Relaxed structures from a DFT study of these cases:
- Ni vacancy in Ni2Si (Pnma)
- Si vacancy in Ni2Si (Pnma)
- interstitial Ni in Ni2Si (Pnma)
- Ni on Si's site in Ni2Si (Pnma)
- interstitial Si in Ni2Si (Pnma)
- Si on Ni's site in Ni2Si (Pnma)

They can include metastable forms and reference structures, such as a clean host or a free molecule. Learned potentials proposed many of the starting structures, and made any amorphous part.

A periodic cell (Ni128Si63), relaxed in r2SCAN:
191
Lattice="0 0 -14.0234 -9.8574 -7.398 -7.0117 -9.8574 7.398 7.0117" pbc="T T T"
Ni -10.697 -6.481 -17.95
Ni -9.018 -4.624 -17.109
Si -11.29 -4.627 -16.729
Si -6.355 -4.618 -16.725
Ni -12.531 -2.774 -16.081
Ni -7.605 -2.774 -16.088
Ni -10.069 -6.473 -15.482
Ni -14.996 -2.774 -15.467
Ni -10.07 -2.774 -15.468
Ni -5.15 -2.774 -15.457
Si -8.83 -4.626 -14.824
Si -13.749 -0.916 -14.827
Si -8.83 -0.922 -14.824
Si -3.899 -0.923 -14.826
Ni -1.622 -0.927 -14.451
Ni -11.475 -4.633 -14.44
Ni -6.559 -4.627 -14.439
Ni -16.403 -0.921 -14.444
Ni -11.475 -0.915 -14.44
Ni -6.559 -0.922 -14.439
Ni -13.162 -2.774 -13.605
Ni -8.242 -2.774 -13.602
Si -10.872 -6.505 -13.235
Si -15.814 -2.774 -13.221
Si -10.889 -2.774 -13.225
Si -5.97 -2.774 -13.213
Ni -9.65 -4.634 -12.579
Ni -14.571 -0.918 -12.582
Ni -9.65 -0.915 -12.579
Ni -4.724 -0.921 -12.576
Ni -12.111 -4.625 -11.964
Ni -7.187 -4.632 -11.957
Ni -17.036 -0.925 -11.963
Ni -12.111 -0.924 -11.964
Ni -7.187 -0.916 -11.957
Ni -2.254 -0.927 -11.959
Si -13.355 -2.774 -11.323
Si -8.427 -2.774 -11.318
Si -18.281 0.925 -11.32
Si -13.364 0.922 -11.318
Si -8.44 0.947 -11.33
Si -3.497 0.921 -11.319
Ni -10.703 -6.475 -10.941
Ni -15.627 -2.774 -10.936
Ni -10.699 -2.774 -10.941
Ni -5.772 -2.774 -10.931
Ni -15.629 0.929 -10.936
Ni -10.703 0.927 -10.941
Ni -5.767 0.931 -10.935
Ni -9.015 -4.633 -10.101
Ni -13.955 -0.928 -10.097
Ni -9.015 -0.916 -10.101
Ni -4.09 -0.925 -10.089
Ni -13.946 2.78 -10.101
Ni -9.045 2.781 -10.091
Ni -4.081 2.775 -10.1
Si -11.289 -4.626 -9.717
Si -6.359 -4.627 -9.713
Si -16.227 -0.924 -9.711
Si -11.289 -0.922 -9.717
Si -6.359 -0.921 -9.713
Si -1.419 -0.931 -9.694
Si -11.313 2.788 -9.74
Si -6.348 2.78 -9.711
Ni -12.536 -2.774 -9.076
Ni -7.603 -2.774 -9.075
Ni -17.462 0.933 -9.067
Ni -12.537 0.929 -9.076
Ni -7.602 0.936 -9.079
Ni -2.673 0.923 -9.08
Ni -12.548 4.624 -9.053
Ni -7.609 4.624 -9.102
Ni -10.069 -6.474 -8.457
Ni -10.068 -2.774 -8.462
Ni -10.069 0.925 -8.457
Ni -10.076 4.624 -8.476
Ni -15.008 -2.774 -8.444
Ni -5.123 -2.774 -8.443
Ni -15.006 0.915 -8.445
Ni -5.128 0.9 -8.448
Si -8.826 -4.626 -7.817
Si -3.825 -0.954 -7.8
Si -13.747 -0.926 -7.816
Si -8.826 -0.923 -7.817
Si -13.756 2.772 -7.814
Si -8.823 2.779 -7.816
Si -3.892 2.766 -7.816
Si -8.823 6.468 -7.816
Ni -11.477 -4.625 -7.434
Ni -6.558 -4.617 -7.433
Ni -1.565 -0.976 -7.411
Ni -16.452 -0.926 -7.433
Ni -11.477 -0.924 -7.434
Ni -6.558 -0.932 -7.433
Ni -11.48 2.777 -7.44
Ni -6.546 2.77 -7.432
Ni -13.161 -2.774 -6.592
Ni -8.236 -2.774 -6.593
Ni -18.103 0.914 -6.597
Ni -13.163 0.925 -6.592
Ni -8.23 0.925 -6.593
Ni -3.289 0.917 -6.593
Ni -13.168 4.624 -6.586
Ni -8.226 4.624 -6.595
Si -10.889 -6.479 -6.211
Si -15.833 -2.774 -6.211
Si -10.887 -2.774 -6.212
Si -5.96 -2.774 -6.209
Si -15.834 0.916 -6.205
Si -10.889 0.93 -6.211
Si -5.958 0.916 -6.21
Si -10.889 4.624 -6.22
Ni -9.643 -4.626 -5.569
Ni -14.579 -0.925 -5.572
Ni -9.643 -0.923 -5.569
Ni -4.706 -0.938 -5.582
Ni -14.581 2.77 -5.564
Ni -9.643 2.777 -5.569
Ni -4.714 2.767 -5.571
Ni -9.643 6.47 -5.569
Ni -12.11 -4.63 -4.956
Ni -12.11 -0.919 -4.956
Ni -2.258 -0.874 -4.977
Ni -7.178 2.774 -4.952
Ni -7.174 -4.617 -4.946
Ni -17.041 -0.948 -4.932
Ni -7.174 -0.931 -4.946
Ni -12.112 2.777 -4.947
Si -13.339 -2.774 -4.308
Si -8.431 -2.774 -4.31
Si -18.298 0.902 -4.318
Si -13.355 0.929 -4.308
Si -8.423 0.925 -4.308
Si -3.506 0.927 -4.306
Si -13.359 4.624 -4.304
Si -8.424 4.624 -4.301
Ni -15.6 -2.774 -3.931
Ni -10.704 -2.774 -3.926
Ni -5.727 -2.774 -3.932
Ni -15.625 0.919 -3.924
Ni -10.697 0.933 -3.927
Ni -5.772 0.921 -3.924
Ni -10.698 4.624 -3.937
Ni -13.938 -0.925 -3.088
Ni -9.018 -0.924 -3.086
Ni -4.089 -0.931 -3.089
Ni -13.948 2.775 -3.077
Ni -8.999 2.771 -3.076
Ni -4.097 2.777 -3.085
Ni -8.999 6.476 -3.076
Si -16.205 -0.931 -2.7
Si -11.29 -0.922 -2.705
Si -6.355 -0.931 -2.701
Si -1.455 -0.938 -2.728
Si -11.276 2.781 -2.683
Si -6.37 2.774 -2.7
Ni -17.459 0.914 -2.067
Ni -12.53 0.926 -2.068
Ni -7.605 0.916 -2.055
Ni -2.68 0.921 -2.065
Ni -12.531 4.624 -2.055
Ni -7.607 4.624 -2.05
Ni -10.069 0.925 -1.458
Ni -10.069 4.624 -1.503
Ni -14.985 0.949 -1.436
Ni -5.148 0.935 -1.434
Si -13.682 2.804 -0.788
Si -8.906 2.807 -0.755
Si -3.89 2.775 -0.804
Si -8.906 6.441 -0.755
Ni -11.422 2.825 -0.399
Ni -6.595 2.775 -0.421
Ni -18.088 0.924 0.418
Ni -13.146 0.933 0.419
Ni -8.245 0.936 0.415
Ni -3.305 0.925 0.42
Ni -8.228 4.624 0.433
Ni -13.037 4.624 0.453
Si -15.815 0.934 0.801
Si -5.977 0.934 0.806
Si -10.872 0.956 0.788
Ni -14.563 2.788 1.43
Ni -4.722 2.775 1.44
Ni -9.656 2.797 1.484
Ni -9.656 6.45 1.484
Ni -12.115 2.723 2.034
Ni -7.184 2.797 2.079
Si -13.28 4.624 2.687
Si -8.539 4.624 2.676
Ni -10.8 4.624 3.016
Ni -9.045 6.466 3.932

A periodic cell (Ni127Si64), relaxed in r2SCAN:
191
Lattice="0 0 -14.0234 -9.8574 -7.398 -7.0117 -9.8574 7.398 7.0117" pbc="T T T"
Ni -10.699 -6.472 -17.949
Ni -9.013 -4.625 -17.111
Si -11.286 -4.623 -16.727
Si -6.353 -4.624 -16.727
Ni -12.536 -2.774 -16.09
Ni -7.6 -2.774 -16.086
Ni -10.069 -6.476 -15.467
Ni -15.008 -2.774 -15.467
Ni -10.068 -2.774 -15.469
Ni -5.125 -2.774 -15.463
Si -8.822 -4.624 -14.829
Si -13.755 -0.926 -14.826
Si -8.822 -0.924 -14.829
Si -3.858 -0.932 -14.828
Ni -11.481 -4.624 -14.445
Ni -6.552 -4.623 -14.447
Ni -16.441 -0.93 -14.443
Ni -11.481 -0.925 -14.445
Ni -6.552 -0.926 -14.447
Ni -1.58 -0.945 -14.439
Ni -13.17 -2.774 -13.605
Ni -8.232 -2.774 -13.607
Si -10.888 -6.473 -13.22
Si -15.808 -2.774 -13.227
Si -10.895 -2.774 -13.222
Si -5.959 -2.774 -13.224
Ni -9.645 -4.62 -12.583
Ni -14.58 -0.919 -12.58
Ni -9.645 -0.928 -12.583
Ni -4.71 -0.933 -12.591
Ni -12.112 -4.623 -11.966
Ni -7.176 -4.616 -11.964
Ni -17.04 -0.928 -11.953
Ni -12.112 -0.926 -11.966
Ni -7.176 -0.932 -11.964
Ni -2.256 -0.91 -11.964
Si -13.354 -2.774 -11.32
Si -8.429 -2.774 -11.323
Si -18.286 0.922 -11.329
Si -13.344 0.93 -11.315
Si -8.42 0.911 -11.326
Si -3.505 0.931 -11.319
Ni -10.698 -6.473 -10.938
Ni -15.625 -2.774 -10.939
Ni -10.702 -2.774 -10.937
Ni -5.756 -2.774 -10.938
Ni -15.62 0.924 -10.938
Ni -10.698 0.924 -10.938
Ni -5.776 0.925 -10.933
Ni -9.02 -4.621 -10.098
Ni -13.939 -0.923 -10.099
Ni -9.02 -0.928 -10.098
Ni -4.085 -0.924 -10.099
Ni -13.939 2.779 -10.092
Ni -8.99 2.759 -10.099
Ni -4.109 2.778 -10.095
Si -11.291 -4.627 -9.714
Si -6.355 -4.619 -9.713
Si -16.211 -0.925 -9.713
Si -11.291 -0.921 -9.714
Si -6.355 -0.929 -9.713
Si -1.439 -0.922 -9.71
Si -11.252 2.782 -9.701
Si -6.391 2.778 -9.711
Ni -12.53 -2.774 -9.07
Ni -7.604 -2.774 -9.075
Ni -17.458 0.924 -9.077
Ni -12.524 0.932 -9.069
Ni -7.603 0.908 -9.073
Ni -2.68 0.93 -9.073
Ni -12.489 4.624 -9.073
Ni -7.662 4.624 -9.014
Ni -10.065 -6.492 -8.461
Ni -14.994 -2.774 -8.457
Ni -10.067 -2.774 -8.457
Ni -5.14 -2.774 -8.45
Ni -14.989 0.934 -8.455
Ni -10.065 0.943 -8.461
Ni -5.145 0.931 -8.448
Si -8.831 -4.631 -7.813
Si -13.751 -0.924 -7.814
Si -8.831 -0.918 -7.813
Si -3.896 -0.923 -7.812
Si -13.715 2.781 -7.816
Si -8.895 2.844 -7.821
Si -3.898 2.776 -7.815
Si -8.895 6.404 -7.821
Ni -11.476 -4.629 -7.43
Ni -6.556 -4.624 -7.429
Ni -16.404 -0.922 -7.434
Ni -11.476 -0.92 -7.43
Ni -6.556 -0.924 -7.429
Ni -1.622 -0.926 -7.423
Ni -11.437 2.795 -7.428
Ni -6.584 2.78 -7.432
Ni -13.159 -2.774 -6.591
Ni -8.239 -2.774 -6.595
Ni -18.093 0.924 -6.596
Ni -13.166 0.92 -6.589
Ni -8.249 0.945 -6.606
Ni -3.303 0.925 -6.59
Ni -13.117 4.624 -6.598
Ni -8.229 4.624 -6.562
Si -10.892 -6.476 -6.209
Si -15.825 -2.774 -6.209
Si -10.886 -2.774 -6.211
Si -5.963 -2.774 -6.206
Si -15.815 0.929 -6.209
Si -10.892 0.928 -6.209
Si -5.981 0.93 -6.209
Si -10.852 4.624 -6.209
Ni -9.646 -4.629 -5.567
Ni -14.578 -0.93 -5.566
Ni -9.646 -0.92 -5.567
Ni -4.718 -0.919 -5.565
Ni -14.567 2.782 -5.58
Ni -9.648 2.784 -5.572
Ni -4.723 2.769 -5.569
Ni -9.648 6.463 -5.572
Ni -17.038 -0.915 -4.963
Ni -12.113 2.759 -4.952
Ni -12.115 -4.618 -4.946
Ni -7.182 -4.625 -4.949
Ni -12.115 -0.93 -4.946
Ni -7.182 -0.923 -4.949
Ni -2.245 -0.936 -4.938
Ni -7.183 2.778 -4.941
Si -13.375 -2.774 -4.308
Si -8.425 -2.774 -4.31
Si -18.278 0.939 -4.314
Si -13.363 0.919 -4.307
Si -8.428 0.928 -4.317
Si -3.487 0.919 -4.303
Si -13.339 4.624 -4.312
Si -8.442 4.624 -4.29
Ni -15.659 -2.774 -3.915
Ni -10.695 -2.774 -3.927
Ni -5.767 -2.774 -3.924
Ni -15.633 0.924 -3.921
Ni -10.699 0.924 -3.926
Ni -5.763 0.925 -3.926
Ni -10.723 4.624 -3.913
Ni -13.966 -0.928 -3.083
Ni -9.013 -0.923 -3.088
Ni -4.082 -0.93 -3.081
Ni -13.943 2.773 -3.087
Ni -9.023 2.771 -3.084
Ni -4.081 2.773 -3.087
Ni -9.023 6.477 -3.084
Si -16.248 -0.929 -2.7
Si -11.286 -0.926 -2.704
Si -6.353 -0.924 -2.704
Si -1.394 -0.933 -2.689
Si -11.297 2.771 -2.699
Si -6.354 2.774 -2.702
Ni -17.46 0.942 -2.061
Ni -12.537 0.919 -2.061
Ni -7.601 0.925 -2.065
Ni -2.667 0.917 -2.057
Ni -7.604 4.624 -2.055
Ni -12.538 4.624 -2.049
Ni -15.003 0.919 -1.436
Ni -10.069 0.927 -1.444
Ni -5.132 0.916 -1.443
Ni -10.07 4.624 -1.439
Si -13.754 2.772 -0.8
Si -8.823 2.777 -0.799
Si -3.894 2.773 -0.803
Si -8.823 6.471 -0.799
Ni -11.479 2.776 -0.412
Ni -6.547 2.771 -0.422
Ni -18.106 0.904 0.406
Ni -13.161 0.924 0.422
Ni -8.235 0.926 0.416
Ni -3.309 0.929 0.423
Ni -13.16 4.624 0.43
Ni -8.241 4.624 0.432
Si -15.839 0.92 0.803
Si -10.888 0.924 0.804
Si -5.957 0.921 0.803
Si -10.886 4.624 0.816
Ni -14.575 2.769 1.446
Ni -4.721 2.78 1.445
Ni -9.647 2.773 1.458
Ni -9.647 6.474 1.458
Ni -7.181 2.765 2.049
Ni -12.103 2.786 2.074
Si -13.353 4.624 2.713
Si -8.396 4.624 2.731
Ni -10.656 4.624 3.12
Ni -8.99 6.488 3.924

A periodic cell (Ni127Si64), relaxed in r2SCAN:
191
Lattice="0 0 -14.0234 -9.8574 -7.398 -7.0117 -9.8574 7.398 7.0117" pbc="T T T"
Ni -10.702 -6.479 -17.953
Ni -9.019 -4.625 -17.109
Si -11.294 -4.626 -16.732
Si -6.357 -4.626 -16.723
Ni -12.537 -2.774 -16.085
Ni -7.602 -2.774 -16.083
Ni -10.07 -6.471 -15.469
Ni -15.008 -2.774 -15.464
Ni -10.068 -2.774 -15.473
Ni -5.137 -2.774 -15.462
Si -8.825 -4.623 -14.826
Si -13.757 -0.929 -14.829
Si -8.825 -0.926 -14.826
Si -3.878 -0.927 -14.83
Ni -1.586 -0.941 -14.479
Ni -11.481 -4.62 -14.447
Ni -6.554 -4.624 -14.441
Ni -16.424 -0.927 -14.444
Ni -11.481 -0.928 -14.447
Ni -6.554 -0.924 -14.441
Ni -13.162 -2.774 -13.601
Ni -8.238 -2.774 -13.602
Si -10.901 -6.47 -13.22
Si -15.834 -2.774 -13.214
Si -10.888 -2.774 -13.221
Si -5.964 -2.774 -13.218
Ni -9.649 -4.626 -12.577
Ni -14.581 -0.932 -12.578
Ni -9.649 -0.922 -12.577
Ni -4.716 -0.922 -12.584
Ni -12.114 -4.626 -11.966
Ni -7.181 -4.618 -11.957
Ni -17.039 -0.924 -11.955
Ni -12.114 -0.922 -11.966
Ni -7.181 -0.931 -11.957
Ni -2.249 -0.923 -11.981
Si -13.357 -2.774 -11.317
Si -8.437 -2.774 -11.318
Si -18.286 0.923 -11.319
Si -13.352 0.925 -11.321
Si -8.42 0.919 -11.319
Si -3.499 0.922 -11.326
Ni -10.708 -6.488 -10.938
Ni -15.631 -2.774 -10.925
Ni -10.71 -2.774 -10.935
Ni -5.754 -2.774 -10.935
Ni -15.624 0.923 -10.934
Ni -10.708 0.94 -10.938
Ni -5.775 0.93 -10.939
Ni -9.023 -4.624 -10.097
Ni -13.941 -0.921 -10.094
Ni -9.023 -0.924 -10.097
Ni -4.078 -0.925 -10.101
Ni -9.009 2.743 -10.088
Ni -13.943 2.777 -10.105
Ni -4.085 2.77 -10.101
Si -11.272 2.854 -9.796
Si -11.299 -4.634 -9.72
Si -6.346 -4.621 -9.713
Si -16.216 -0.926 -9.703
Si -11.299 -0.915 -9.72
Si -6.346 -0.927 -9.713
Si -1.434 -0.928 -9.711
Si -6.361 2.778 -9.715
Ni -12.534 -2.774 -9.069
Ni -7.599 -2.774 -9.078
Ni -17.462 0.924 -9.07
Ni -7.592 0.908 -9.062
Ni -2.673 0.921 -9.072
Ni -12.518 0.954 -9.075
Ni -12.547 4.624 -9.087
Ni -7.619 4.624 -9.104
Ni -10.093 4.624 -8.614
Ni -10.059 -6.461 -8.467
Ni -10.066 -2.774 -8.46
Ni -10.059 0.913 -8.467
Ni -5.137 0.924 -8.455
Ni -15.004 -2.774 -8.434
Ni -5.128 -2.774 -8.443
Ni -14.994 0.923 -8.449
Si -8.821 -4.622 -7.813
Si -13.747 -0.923 -7.813
Si -8.821 -0.926 -7.813
Si -3.876 -0.926 -7.811
Si -13.736 2.776 -7.818
Si -8.846 2.783 -7.819
Si -3.899 2.779 -7.817
Si -8.846 6.464 -7.819
Ni -11.444 2.79 -7.468
Ni -11.476 -4.625 -7.435
Ni -6.551 -4.622 -7.43
Ni -16.434 -0.926 -7.42
Ni -11.476 -0.924 -7.435
Ni -6.551 -0.926 -7.43
Ni -1.6 -0.936 -7.413
Ni -6.567 2.777 -7.432
Ni -13.162 -2.774 -6.588
Ni -8.237 -2.774 -6.592
Ni -18.1 0.925 -6.59
Ni -13.152 0.928 -6.598
Ni -8.238 0.929 -6.595
Ni -3.315 0.933 -6.596
Ni -13.145 4.624 -6.593
Ni -8.249 4.624 -6.607
Si -10.882 -6.482 -6.222
Si -15.86 -2.774 -6.193
Si -10.889 -2.774 -6.213
Si -5.966 -2.774 -6.204
Si -15.832 0.921 -6.205
Si -10.882 0.933 -6.222
Si -5.965 0.928 -6.21
Si -10.863 4.624 -6.236
Ni -9.648 -4.627 -5.567
Ni -14.586 -0.926 -5.573
Ni -9.648 -0.921 -5.567
Ni -4.72 -0.923 -5.573
Ni -14.574 2.772 -5.573
Ni -9.643 2.78 -5.567
Ni -4.724 2.782 -5.566
Ni -9.643 6.468 -5.567
Ni -12.114 -4.628 -4.957
Ni -12.114 -0.921 -4.957
Ni -2.26 -0.935 -4.955
Ni -12.106 2.772 -4.969
Ni -7.183 -4.626 -4.947
Ni -17.063 -0.961 -4.93
Ni -7.183 -0.922 -4.947
Ni -7.181 2.774 -4.944
Si -13.348 -2.774 -4.308
Si -8.428 -2.774 -4.307
Si -18.277 0.93 -4.307
Si -13.356 0.927 -4.314
Si -8.428 0.926 -4.308
Si -3.495 0.924 -4.309
Si -13.339 4.624 -4.31
Si -8.423 4.624 -4.306
Ni -15.602 -2.774 -3.923
Ni -10.704 -2.774 -3.929
Ni -5.775 -2.774 -3.922
Ni -15.633 0.919 -3.927
Ni -10.702 0.93 -3.93
Ni -5.767 0.927 -3.922
Ni -10.705 4.624 -3.932
Ni -13.943 -0.921 -3.089
Ni -9.019 -0.924 -3.086
Ni -4.086 -0.927 -3.094
Ni -13.935 2.775 -3.089
Ni -9.017 2.776 -3.083
Ni -4.083 2.77 -3.083
Ni -9.017 6.471 -3.083
Si -1.415 -1.004 -2.785
Si -16.219 -0.928 -2.703
Si -11.294 -0.923 -2.709
Si -6.357 -0.922 -2.7
Si -11.291 2.777 -2.699
Si -6.359 2.776 -2.691
Ni -17.449 0.942 -2.051
Ni -12.53 0.929 -2.06
Ni -7.605 0.925 -2.059
Ni -2.661 0.896 -2.064
Ni -12.53 4.624 -2.05
Ni -7.613 4.624 -2.039
Ni -14.994 0.925 -1.444
Ni -10.07 0.923 -1.445
Ni -5.137 0.926 -1.437
Ni -10.078 4.624 -1.445
Si -13.733 2.776 -0.799
Si -8.848 2.778 -0.79
Si -3.89 2.773 -0.801
Si -8.848 6.47 -0.79
Ni -11.458 2.786 -0.401
Ni -6.577 2.776 -0.408
Ni -18.096 0.92 0.417
Ni -13.172 0.917 0.415
Ni -8.242 0.925 0.421
Ni -3.295 0.921 0.414
Ni -13.131 4.624 0.44
Ni -8.288 4.624 0.458
Si -15.822 0.921 0.802
Si -10.901 0.921 0.803
Si -5.974 0.928 0.807
Si -10.874 4.624 0.906
Ni -14.578 2.773 1.438
Ni -4.728 2.775 1.439
Ni -9.666 2.773 1.48
Ni -9.666 6.475 1.48
Ni -12.117 2.784 2.057
Ni -7.206 2.811 2.082
Si -13.364 4.624 2.705
Si -8.629 4.624 2.737
Ni -9.009 6.504 3.935

A periodic cell (Ni127Si65), relaxed in r2SCAN:
192
Lattice="0 0 -14.0234 -9.8574 -7.398 -7.0117 -9.8574 7.398 7.0117" pbc="T T T"
Ni -10.705 -6.464 -17.963
Ni -9.018 -4.617 -17.106
Si -11.291 -4.62 -16.735
Si -6.323 -4.619 -16.714
Ni -12.539 -2.774 -16.093
Ni -7.586 -2.774 -16.09
Ni -10.064 -6.465 -15.485
Ni -15.014 -2.774 -15.468
Ni -10.064 -2.774 -15.475
Ni -5.099 -2.774 -15.45
Si -8.818 -4.621 -14.827
Si -13.76 -0.93 -14.83
Si -8.818 -0.927 -14.827
Si -3.816 -0.923 -14.82
Ni -11.483 -4.619 -14.453
Ni -1.46 -1.016 -14.498
Ni -11.483 -0.93 -14.453
Ni -6.553 -4.616 -14.442
Ni -16.411 -0.921 -14.432
Ni -6.553 -0.933 -14.442
Ni -13.168 -2.774 -13.609
Ni -8.227 -2.774 -13.608
Si -10.885 -6.465 -13.245
Si -15.84 -2.774 -13.216
Si -10.894 -2.774 -13.23
Si -5.953 -2.774 -13.22
Ni -9.646 -4.616 -12.586
Ni -14.583 -0.933 -12.579
Ni -9.646 -0.933 -12.586
Ni -4.708 -0.924 -12.594
Ni -12.12 -4.607 -11.97
Ni -7.173 -4.621 -11.964
Ni -17.041 -0.917 -11.955
Ni -12.12 -0.941 -11.97
Ni -7.173 -0.927 -11.964
Ni -2.243 -0.914 -11.999
Si -13.375 -2.774 -11.324
Si -8.415 -2.774 -11.328
Si -18.283 0.932 -11.305
Si -13.351 0.912 -11.323
Si -8.423 0.919 -11.317
Si -3.502 0.927 -11.322
Ni -10.695 -6.433 -10.963
Ni -10.695 0.884 -10.963
Ni -15.65 -2.774 -10.935
Ni -10.689 -2.774 -10.947
Ni -5.752 -2.774 -10.939
Ni -15.618 0.928 -10.926
Ni -5.777 0.928 -10.932
Ni -9.003 -4.614 -10.104
Ni -13.958 -0.933 -10.099
Ni -9.003 -0.935 -10.104
Ni -4.073 -0.926 -10.108
Ni -13.893 2.778 -10.097
Ni -9.067 2.778 -10.072
Ni -4.103 2.775 -10.099
Si -11.403 2.686 -9.821
Si -11.276 -4.605 -9.714
Si -6.349 -4.622 -9.712
Si -16.224 -0.919 -9.709
Si -11.276 -0.943 -9.714
Si -6.349 -0.927 -9.712
Si -1.445 -0.908 -9.73
Si -6.378 2.779 -9.703
Ni -12.537 -2.774 -9.077
Ni -7.595 -2.774 -9.071
Ni -17.452 0.938 -9.066
Ni -12.534 0.878 -9.055
Ni -7.604 0.921 -9.076
Ni -2.678 0.934 -9.075
Ni -12.443 4.624 -9.043
Ni -7.688 4.624 -9.035
Si -10.083 4.624 -8.724
Ni -10.064 -6.445 -8.472
Ni -15.002 -2.774 -8.457
Ni -10.067 -2.774 -8.456
Ni -5.134 -2.774 -8.457
Ni -10.064 0.897 -8.472
Ni -5.141 0.924 -8.457
Ni -14.986 0.948 -8.441
Si -8.814 -4.613 -7.821
Si -13.766 -0.926 -7.808
Si -8.814 -0.936 -7.821
Si -3.896 -0.921 -7.815
Si -8.809 2.702 -7.764
Si -13.674 2.772 -7.809
Si -3.902 2.78 -7.819
Si -8.809 6.546 -7.764
Ni -1.615 -0.917 -7.453
Ni -11.318 2.865 -7.486
Ni -11.487 -4.619 -7.429
Ni -6.538 -4.616 -7.423
Ni -16.406 -0.919 -7.426
Ni -11.487 -0.93 -7.429
Ni -6.538 -0.933 -7.423
Ni -6.553 2.771 -7.42
Ni -13.172 -2.774 -6.59
Ni -8.228 -2.774 -6.588
Ni -18.099 0.925 -6.589
Ni -13.153 0.918 -6.587
Ni -8.21 0.878 -6.572
Ni -3.311 0.934 -6.598
Ni -13.127 4.624 -6.595
Ni -8.269 4.624 -6.597
Si -10.887 -6.479 -6.231
Si -15.829 -2.774 -6.204
Si -10.897 -2.774 -6.21
Si -5.957 -2.774 -6.194
Si -15.822 0.931 -6.205
Si -10.887 0.931 -6.231
Si -5.945 0.919 -6.201
Si -10.879 4.624 -6.087
Ni -9.651 -4.619 -5.566
Ni -14.591 -0.931 -5.559
Ni -9.651 -0.93 -5.566
Ni -4.716 -0.925 -5.558
Ni -14.565 2.774 -5.582
Ni -9.633 2.76 -5.552
Ni -4.726 2.782 -5.568
Ni -9.633 6.487 -5.552
Ni -12.124 -4.613 -4.952
Ni -12.124 -0.935 -4.952
Ni -2.266 -0.909 -5.014
Ni -12.1 2.764 -4.987
Ni -7.173 -4.613 -4.929
Ni -17.055 -0.92 -4.942
Ni -7.173 -0.936 -4.929
Ni -7.184 2.767 -4.943
Si -13.386 -2.774 -4.308
Si -8.431 -2.774 -4.306
Si -18.28 0.931 -4.305
Si -13.359 0.923 -4.311
Si -8.425 0.917 -4.293
Si -3.494 0.938 -4.311
Si -13.329 4.624 -4.311
Si -8.428 4.624 -4.304
Ni -15.67 -2.774 -3.91
Ni -10.701 -2.774 -3.931
Ni -5.734 -2.774 -3.91
Ni -15.634 0.921 -3.92
Ni -10.705 0.916 -3.94
Ni -5.76 0.921 -3.914
Ni -10.709 4.624 -3.863
Ni -13.961 -0.926 -3.087
Ni -9.018 -0.931 -3.082
Ni -4.035 -0.929 -3.085
Ni -13.931 2.776 -3.096
Ni -9.013 2.77 -3.078
Ni -4.101 2.782 -3.087
Ni -9.013 6.478 -3.078
Si -1.546 -0.836 -2.809
Si -16.236 -0.93 -2.691
Si -11.291 -0.929 -2.712
Si -6.323 -0.93 -2.69
Si -11.302 2.757 -2.718
Si -6.367 2.768 -2.697
Ni -17.461 0.928 -2.065
Ni -12.535 0.915 -2.064
Ni -7.594 0.912 -2.054
Ni -7.602 4.624 -2.052
Ni -2.676 0.971 -2.043
Ni -12.53 4.624 -2.046
Ni -10.064 0.917 -1.461
Ni -14.998 0.926 -1.446
Ni -5.128 0.902 -1.429
Ni -10.057 4.624 -1.443
Si -13.753 2.77 -0.803
Si -8.825 2.768 -0.799
Si -3.909 2.775 -0.796
Si -8.825 6.479 -0.799
Ni -11.472 2.766 -0.441
Ni -6.548 2.768 -0.414
Ni -13.169 0.915 0.414
Ni -8.241 0.924 0.422
Ni -3.296 0.931 0.425
Ni -18.067 0.971 0.44
Ni -13.167 4.624 0.414
Ni -8.241 4.624 0.414
Si -15.802 0.93 0.81
Si -10.885 0.917 0.779
Si -5.965 0.918 0.807
Si -10.884 4.624 0.764
Ni -14.573 2.775 1.454
Ni -9.656 2.778 1.452
Ni -4.733 2.78 1.452
Ni -9.656 6.47 1.452
Ni -12.123 2.759 1.997
Ni -7.198 2.769 2.07
Si -13.325 4.624 2.696
Si -8.433 4.624 2.688
Ni -10.743 4.624 3.087
Ni -9.067 6.469 3.951
